Relaxed structures from a DFT study of the reaction O-H* + O-Sn(NMe2)3* → (O)2Sn(NMe2)2* + HNMe2 (later ligand exchange; following O-H* + Sn(NMe2)4 → O-Sn(NMe2)3* + HNMe2; the grafted Sn is bonded to one O and one OH of the surface) on hydroxylated rutile SnO2(110), with 4.7 terminal OH and 4.7 bridging OH per nm²

They can include metastable forms and reference structures, such as a clean host or a free molecule. Learned potentials proposed many of the starting structures, and made any amorphous part.

A slab (C4H34N2O108Sn49), relaxed in r2SCAN+rVV10 with the first 90 atoms held:
197
Lattice="11.7086 0 0 4.0184 10.9974 0 0 0 32.5" pbc="T T F"
H 0.828 0.143 6.003
H 3.453 1.976 6.006
H 6.062 3.806 6
H 8.692 5.643 6.003
H 11.317 7.475 6.007
H 13.927 9.304 6.001
O 2.922 1.295 6.444
O 5.537 3.125 6.444
O 8.164 4.962 6.444
O 10.786 6.794 6.445
O 13.402 8.622 6.445
O 4.319 10.459 6.444
H 6.565 1.755 6.693
H 9.187 3.588 6.692
H 11.807 5.422 6.694
H 2.718 7.256 6.695
H 5.341 9.089 6.694
H 7.963 10.921 6.693
O 7.095 1.01 7.107
O 9.716 2.843 7.107
O 12.337 4.676 7.109
O 3.249 6.51 7.108
O 5.871 8.343 7.108
O 8.492 10.176 7.108
O 9.669 0.12 8.24
O 12.29 1.953 8.241
O 3.202 3.786 8.242
O 5.824 5.618 8.24
O 8.445 7.452 8.241
O 11.066 9.284 8.242
Sn 2.659 1.777 8.392
Sn 5.279 3.61 8.392
Sn 7.901 5.443 8.391
Sn 10.522 7.275 8.392
Sn 13.143 9.109 8.392
Sn 4.056 10.942 8.392
Sn 8.5 1.793 8.464
Sn 11.122 3.626 8.466
Sn 2.034 5.459 8.466
Sn 4.655 7.292 8.465
Sn 7.277 9.125 8.466
Sn 9.898 10.958 8.466
O 4.719 1.633 8.638
O 7.339 3.466 8.635
O 9.961 5.299 8.638
O 12.582 7.132 8.638
O 3.494 8.965 8.635
O 6.116 10.798 8.637
O 7.262 0.776 9.745
O 9.883 2.609 9.745
O 12.504 4.442 9.746
O 3.417 6.274 9.746
O 6.038 8.107 9.745
O 8.659 9.94 9.746
O 11.658 0.071 10.449
O 5.192 3.738 10.449
O 7.813 5.57 10.449
O 2.571 1.904 10.45
O 10.434 7.403 10.45
O 13.056 9.236 10.45
Sn 1.314 0.911 11.747
O 5.114 1.058 11.712
Sn 3.936 2.744 11.747
O 7.735 2.891 11.712
Sn 6.556 4.577 11.747
O 10.356 4.724 11.713
Sn 9.178 6.41 11.747
O 12.977 6.557 11.713
Sn 11.799 8.243 11.747
O 3.89 8.39 11.713
Sn 14.42 10.076 11.748
O 6.511 10.223 11.714
Sn 7.173 0.904 11.802
Sn 9.794 2.737 11.802
Sn 12.415 4.57 11.802
Sn 3.328 6.403 11.802
Sn 5.949 8.236 11.802
Sn 8.57 10.069 11.802
O 9.226 0.759 11.857
O 11.847 2.592 11.857
O 2.76 4.425 11.858
O 5.381 6.258 11.858
O 8.002 8.091 11.858
O 10.623 9.924 11.857
O 2.657 1.782 13.054
O 5.278 3.615 13.054
O 7.899 5.448 13.054
O 10.52 7.28 13.054
O 13.141 9.114 13.054
O 4.054 10.947 13.054
O 7.118 0.974 13.849
O 9.746 2.812 13.845
O 12.375 4.626 13.849
O 3.283 6.458 13.846
O 5.907 8.297 13.842
O 8.524 10.147 13.849
O 9.648 0.166 15.043
O 11.028 9.33 15.039
Sn 11.693 0.011 15.109
Sn 2.605 1.843 15.1
Sn 8.468 1.843 15.148
O 12.26 1.989 15.064
Sn 5.232 3.682 15.093
O 3.174 3.824 15.067
Sn 7.86 5.518 15.098
O 5.802 5.666 15.055
Sn 4.62 7.341 15.141
Sn 10.481 7.353 15.119
O 8.427 7.5 15.059
Sn 7.249 9.178 15.133
Sn 13.09 9.18 15.093
Sn 5.841 0.011 15.172
O 4.663 1.696 15.184
O 7.292 3.534 15.187
Sn 11.091 3.679 15.155
O 9.917 5.368 15.189
Sn 13.707 5.508 15.158
O 12.531 7.187 15.163
O 3.45 9.024 15.169
O 6.06 10.855 15.191
O 7.211 0.855 16.447
O 9.832 2.692 16.443
O 5.982 8.211 16.433
O 12.45 4.524 16.461
O 3.354 6.374 16.453
O 8.561 10.03 16.474
O 5.152 3.799 17.139
O 13.022 9.267 17.11
O 11.621 0.083 17.186
O 2.521 1.91 17.162
O 7.796 5.651 17.152
O 10.435 7.482 17.192
O 5.064 1.126 18.235
O 7.687 2.953 18.262
O 10.316 4.779 18.276
Sn 3.906 2.787 18.405
Sn 6.547 4.612 18.408
Sn 9.178 6.464 18.438
O 12.958 6.602 18.355
O 3.882 8.442 18.365
Sn 1.259 0.942 18.457
Sn 7.127 0.966 18.505
Sn 9.747 2.81 18.499
Sn 12.375 4.633 18.525
O 5.389 6.274 18.543
Sn 3.282 6.465 18.511
Sn 5.923 8.245 18.461
Sn 11.822 8.321 18.524
Sn 8.527 10.145 18.544
Sn 14.332 10.104 18.457
O 6.428 10.228 18.499
O 9.193 0.835 18.611
O 2.74 4.445 18.63
O 10.572 9.971 18.634
O 11.824 2.624 18.656
O 7.972 8.126 18.702
O 13.153 9.159 19.75
O 2.688 1.762 19.791
O 5.309 3.583 19.777
O 7.935 5.414 19.788
O 10.551 7.23 19.828
O 4.032 10.952 19.835
H 3.269 1.051 20.19
H 5.841 2.836 20.184
H 8.46 4.673 20.205
H 11.076 6.488 20.241
O 6.854 1.446 20.457
O 9.482 3.25 20.466
O 12.085 5.026 20.487
O 3.441 6.641 20.518
O 8.412 10.73 20.477
O 5.493 8.193 20.61
H 4.842 7.418 20.677
H 6.249 0.79 20.84
H 11.478 4.364 20.848
H 8.888 2.589 20.853
H 3.071 5.877 20.973
H 7.688 10.348 21.009
Sn 4.503 9.785 21.389
H 12.998 10.563 21.66
H 1.467 1.584 22.056
H 13.336 8.098 22.06
N 6.162 10.589 22.245
H 10.2 0.698 22.29
C 13.698 10.752 22.481
N 14.661 9.66 22.677
C 1.971 0.943 22.781
H 6.931 8.71 22.819
C 13.985 8.383 22.894
H 2.958 1.38 22.972
H 3.006 7.59 23.058
C 6.786 9.708 23.238
H 13.133 10.869 23.413
H 7.773 10.109 23.493
H 1.407 0.954 23.724
H 13.381 8.484 23.803
H 6.206 9.628 24.168
